Relaxed crystal structures

TiTaMn4 (P63mc), relaxed in r2SCAN:
{"group": "P6_3mc", "cell": {"a": 4.915, "c": 8.026}, "sites": [["Ti", "2b", "1/3", "2/3", 0.063], ["Ta", "2b", "1/3", "2/3", 0.4334], ["Mn", "2a", 0, 0, -0.002], ["Mn", "6c", 0.8286, 0.1714, 0.2477]]}

TiTaMn4 (P63mc), relaxed in PBEsol:
{"group": "P6_3mc", "cell": {"a": 4.708, "c": 7.762}, "sites": [["Ti", "2b", "1/3", "2/3", 0.063], ["Ta", "2b", "1/3", "2/3", 0.4377], ["Mn", "2a", 0, 0, 0.002], ["Mn", "6c", 0.828, 0.172, 0.2508]]}

Ta3Mn3C (I41md), relaxed in r2SCAN:
{"group": "I4_1md", "cell": {"a": 8.214, "c": 11.606}, "sites": [["Ta", "4a", 0, 0, 0], ["Ta", "4a", 0, 0, 0.3807], ["Ta", "16c", 0.1865, 0.1884, 0.1801], ["Mn", "8b", 0, 0.1675, 0.5961], ["Mn", "8b", 0, 0.2388, 0.8114], ["Mn", "8b", 0, 0.3414, 0.0049], ["C", "8b", 0, 0.2466, 0.3063]]}

TiTaMn2 (Fm-3m), relaxed in r2SCAN:
{"group": "Fm-3m", "cell": {"a": 6.019}, "sites": [["Ti", "4a", 0, 0, 0], ["Ta", "4b", 0.5, 0.5, 0.5], ["Mn", "8c", 0.25, 0.25, 0.25]]}

Ta15MnC16 (Im-3m), relaxed in r2SCAN:
{"group": "Im-3m", "cell": {"a": 8.91}, "sites": [["Mn", "2a", 0, 0, 0], ["Ta", "6b", 0, 0.5, 0.5], ["Ta", "24h", 0, 0.2493, 0.2493], ["C", "12e", 0.2487, 0, 0], ["C", "8c", 0.25, 0.25, 0.25], ["C", "12d", 0.25, 0, 0.5]]}

Ta15CrC16 (Im-3m), relaxed in r2SCAN:
{"group": "Im-3m", "cell": {"a": 8.902}, "sites": [["Cr", "2a", 0, 0, 0], ["Ta", "6b", 0, 0.5, 0.5], ["Ta", "24h", 0, 0.2499, 0.2499], ["C", "12e", 0.2464, 0, 0], ["C", "8c", 0.25, 0.25, 0.25], ["C", "12d", 0.25, 0, 0.5]]}

TiTa5Mn6C2 (I41md), relaxed in r2SCAN:
{"group": "I4_1md", "cell": {"a": 8.173, "c": 11.616}, "sites": [["Ta", "4a", 0, 0, 0], ["Ti", "4a", 0, 0, 0.3809], ["Ta", "16c", 0.1873, 0.1878, 0.1984], ["Mn", "8b", 0, 0.1623, 0.624], ["Mn", "8b", 0, 0.2609, 0.8205], ["Mn", "8b", 0, 0.3334, 0.0333], ["C", "8b", 0, 0.2501, 0.3241]]}

Ta17CrC9 (P3m1), relaxed in r2SCAN:
{"group": "P3m1", "cell": {"a": 9.299, "c": 4.926}, "sites": [["Cr", "1a", 0, 0, 0.2368], ["Ta", "1b", "1/3", "2/3", 0.2507], ["Ta", "1c", "2/3", "1/3", 0.2559], ["Ta", "6e", 0.3304, 0.0002, 0.2542], ["Ta", "3d", 0.1096, 0.8904, 0.7462], ["Ta", "3d", 0.4448, 0.5552, 0.7463], ["Ta", "3d", 0.7779, 0.2221, 0.7475], ["C", "3d", 0.2215, 0.7785, -0.0012], ["C", "3d", 0.5553, 0.4447, 0.003], ["C", "3d", 0.8897, 0.1103, 0.003]]}

Ta3Mn3C (Fd-3m), relaxed in PBEsol:
{"group": "Fd-3m", "origin": 2, "cell": {"a": 11.287}, "sites": [["Ta", "48f", 0.3204, 0.125, 0.125], ["Mn", "32e", 0.2982, 0.2982, 0.2982], ["Mn", "16d", 0.5, 0.5, 0.5], ["C", "16c", 0, 0, 0]]}

Ta3Mn3C (P4/mmm), relaxed in r2SCAN:
{"group": "P4/mmm", "cell": {"a": 3.106, "c": 9.718}, "sites": [["Ta", "1a", 0, 0, 0], ["C", "1c", 0.5, 0.5, 0], ["Mn", "2h", 0.5, 0.5, 0.199], ["Ta", "2g", 0, 0, 0.3437], ["Mn", "1d", 0.5, 0.5, 0.5]]}

Ta3Mn3C (P4/mmm), relaxed in r2SCAN:
{"group": "P4/mmm", "cell": {"a": 3.063, "c": 11.003}, "sites": [["Ta", "1a", 0, 0, 0], ["C", "1c", 0.5, 0.5, 0], ["Ta", "2h", 0.5, 0.5, 0.1986], ["Mn", "2g", 0, 0, 0.3639], ["Mn", "1d", 0.5, 0.5, 0.5]]}
